Relaxed structures: P63/mmc MoSe2(0001) on Fm-3m YN(100)

6 cells of MoSe2(0001) on 5 of YN(100), with [11-20] along [011]; the film is strained by +4.4% and +0.4% in the plane and −0.9% along its normal. The learned potential PET-MAD placed the film on the substrate, for up to three pairs of terminations. DFT then relaxed up to 6 Å on each side of the interface, with the rest of the substrate held and the rest of the film rigid, and the same atoms of each slab alone.

The interface (24 Mo, 50 N, 48 Se and 50 Y atoms), relaxed in r2SCAN+rVV10:
172
Lattice="3.4554 0 0 0 17.2769 0 0 0 61.44" pbc="T T F"
Y 1.728 1.726 6.797
N 3.451 3.452 6.834
Y 1.728 5.181 6.797
N 3.451 6.907 6.834
Y 1.728 8.636 6.797
N 3.451 10.363 6.834
Y 1.728 12.092 6.797
N 3.451 13.818 6.834
Y 1.728 15.547 6.797
N 3.451 17.274 6.834
Y 0.003 0 9.178
N 1.723 1.727 9.161
Y 0.003 3.456 9.178
N 1.723 5.182 9.161
Y 0.003 6.911 9.178
N 1.723 8.638 9.161
Y 0.003 10.367 9.178
N 1.723 12.093 9.161
Y 0.003 13.822 9.178
N 1.723 15.548 9.161
N 0 0 11.631
Y 1.728 1.728 11.631
N 0 3.455 11.631
Y 1.728 5.183 11.631
N 0 6.911 11.631
Y 1.728 8.639 11.631
N 0 10.366 11.631
Y 1.728 12.094 11.631
N 0 13.822 11.631
Y 1.728 15.549 11.631
Y 0 0 14.075
N 1.728 1.728 14.075
Y 0 3.455 14.075
N 1.728 5.183 14.075
Y 0 6.911 14.075
N 1.728 8.639 14.075
Y 0 10.366 14.075
N 1.728 12.094 14.075
Y 0 13.822 14.075
N 1.728 15.549 14.075
N 0 0 16.518
Y 1.728 1.728 16.518
N 0 3.455 16.518
Y 1.728 5.183 16.518
N 0 6.911 16.518
Y 1.728 8.639 16.518
N 0 10.366 16.518
Y 1.728 12.094 16.518
N 0 13.822 16.518
Y 1.728 15.549 16.518
Y 0 0 18.961
N 1.728 1.728 18.961
Y 0 3.455 18.961
N 1.728 5.183 18.961
Y 0 6.911 18.961
N 1.728 8.639 18.961
Y 0 10.366 18.961
N 1.728 12.094 18.961
Y 0 13.822 18.961
N 1.728 15.549 18.961
N 0 0 21.405
Y 1.728 1.728 21.405
N 0 3.455 21.405
Y 1.728 5.183 21.405
N 0 6.911 21.405
Y 1.728 8.639 21.405
N 0 10.366 21.405
Y 1.728 12.094 21.405
N 0 13.822 21.405
Y 1.728 15.549 21.405
Y 0 0 23.848
N 1.728 1.728 23.848
Y 0 3.455 23.848
N 1.728 5.183 23.848
Y 0 6.911 23.848
N 1.728 8.639 23.848
Y 0 10.366 23.848
N 1.728 12.094 23.848
Y 0 13.822 23.848
N 1.728 15.549 23.848
N 0.003 0 26.308
Y 1.727 1.726 26.3
N 3.454 3.454 26.316
Y 1.729 5.181 26.304
N 0.001 6.911 26.321
Y 1.729 8.639 26.302
N 0.003 10.367 26.312
Y 1.73 12.095 26.296
N 0 13.822 26.302
Y 1.73 15.549 26.295
N 1.716 1.721 28.623
N 1.752 5.18 28.628
N 1.709 8.646 28.625
N 1.741 12.103 28.617
N 1.732 15.548 28.616
Y 3.446 3.448 28.714
Y 0 6.914 28.714
Y 0.012 10.372 28.709
Y 3.45 13.822 28.702
Y 0.012 17.27 28.708
Se 0.931 11.063 31.837
Se 2.678 13.979 31.797
Se 0.934 16.908 31.805
Se 2.69 2.543 31.866
Se 0.927 5.391 31.924
Se 2.691 8.207 31.903
Mo 2.667 0.567 33.447
Mo 2.664 12.052 33.447
Mo 0.948 14.95 33.416
Mo 0.954 3.444 33.525
Mo 0.955 9.171 33.523
Mo 2.664 6.306 33.569
Se 2.676 14.01 35.048
Se 2.682 2.46 35.128
Se 0.938 11.144 35.097
Se 0.939 16.873 35.06
Se 0.936 5.35 35.189
Se 2.682 8.258 35.169
Se 2.674 0.523 38.328
Se 0.946 3.403 38.328
Se 2.674 6.282 38.328
Se 0.946 9.162 38.328
Se 2.674 12.041 38.328
Se 0.946 14.921 38.328
Mo 2.674 2.456 39.964
Mo 0.947 5.335 39.964
Mo 2.674 8.215 39.964
Mo 0.947 11.095 39.964
Mo 2.674 13.974 39.964
Mo 0.947 16.854 39.964
Se 2.672 0.523 41.599
Se 0.945 3.403 41.599
Se 2.672 6.282 41.599
Se 0.945 9.162 41.599
Se 2.672 12.041 41.599
Se 0.945 14.921 41.599
Se 2.673 2.454 44.831
Se 0.945 5.333 44.831
Se 2.673 8.213 44.831
Se 0.945 11.092 44.831
Se 2.673 13.972 44.831
Se 0.945 16.851 44.831
Mo 2.673 0.521 46.465
Mo 0.945 3.401 46.465
Mo 2.673 6.28 46.465
Mo 0.945 9.16 46.465
Mo 2.673 12.039 46.465
Mo 0.945 14.919 46.465
Se 2.674 2.454 48.1
Se 0.946 5.333 48.1
Se 2.674 8.213 48.1
Se 0.946 11.092 48.1
Se 2.674 13.972 48.1
Se 0.946 16.851 48.1
Se 2.673 0.506 51.344
Se 0.945 3.386 51.344
Se 2.673 6.265 51.344
Se 0.945 9.145 51.344
Se 2.673 12.024 51.344
Se 0.945 14.904 51.344
Mo 2.673 2.441 52.968
Mo 0.946 5.32 52.968
Mo 2.673 8.2 52.968
Mo 0.946 11.079 52.968
Mo 2.673 13.959 52.968
Mo 0.946 16.838 52.968
Se 2.673 0.507 54.598
Se 0.946 3.386 54.598
Se 2.673 6.266 54.598
Se 0.946 9.146 54.598
Se 2.673 12.025 54.598
Se 0.946 14.904 54.598

The strained slab of P63/mmc MoSe2(0001) alone (24 Mo and 48 Se atoms), relaxed in r2SCAN+rVV10:
72
Lattice="3.4554 0 0 0 17.2769 0 0 0 35.84" pbc="T T F"
Se 2.69 2.505 6.542
Se 0.962 5.385 6.542
Se 2.69 8.264 6.542
Se 0.962 11.143 6.542
Se 2.69 14.023 6.542
Se 0.962 16.902 6.542
Mo 2.69 0.572 8.17
Mo 0.962 3.451 8.17
Mo 2.69 6.331 8.17
Mo 0.962 9.21 8.17
Mo 2.69 12.09 8.17
Mo 0.962 14.969 8.17
Se 2.69 2.505 9.801
Se 0.963 5.385 9.801
Se 2.69 8.264 9.801
Se 0.962 11.143 9.8
Se 2.69 14.023 9.8
Se 0.962 16.902 9.8
Se 2.689 0.55 13.035
Se 0.961 3.43 13.035
Se 2.689 6.309 13.035
Se 0.961 9.189 13.035
Se 2.689 12.068 13.035
Se 0.961 14.948 13.035
Mo 2.689 2.483 14.67
Mo 0.961 5.362 14.67
Mo 2.689 8.242 14.67
Mo 0.961 11.121 14.67
Mo 2.689 14.001 14.67
Mo 0.961 16.88 14.67
Se 2.687 0.55 16.306
Se 0.96 3.429 16.306
Se 2.687 6.309 16.306
Se 0.96 9.188 16.306
Se 2.687 12.068 16.306
Se 0.96 14.947 16.306
Se 2.688 2.481 19.538
Se 0.96 5.36 19.538
Se 2.688 8.239 19.538
Se 0.96 11.119 19.538
Se 2.688 13.998 19.538
Se 0.96 16.878 19.538
Mo 2.687 0.548 21.172
Mo 0.96 3.428 21.172
Mo 2.687 6.307 21.172
Mo 0.96 9.187 21.172
Mo 2.687 12.066 21.172
Mo 0.96 14.945 21.172
Se 2.688 2.48 22.806
Se 0.961 5.36 22.806
Se 2.688 8.239 22.806
Se 0.961 11.119 22.806
Se 2.688 13.998 22.806
Se 0.961 16.878 22.806
Se 2.687 0.533 26.051
Se 0.96 3.413 26.051
Se 2.687 6.292 26.051
Se 0.96 9.171 26.051
Se 2.687 12.051 26.051
Se 0.96 14.931 26.051
Mo 2.688 2.467 27.675
Mo 0.96 5.347 27.675
Mo 2.688 8.226 27.675
Mo 0.96 11.106 27.675
Mo 2.688 13.985 27.675
Mo 0.96 16.865 27.675
Se 2.688 0.534 29.305
Se 0.961 3.413 29.305
Se 2.688 6.293 29.305
Se 0.961 9.172 29.305
Se 2.688 12.052 29.305
Se 0.961 14.931 29.305
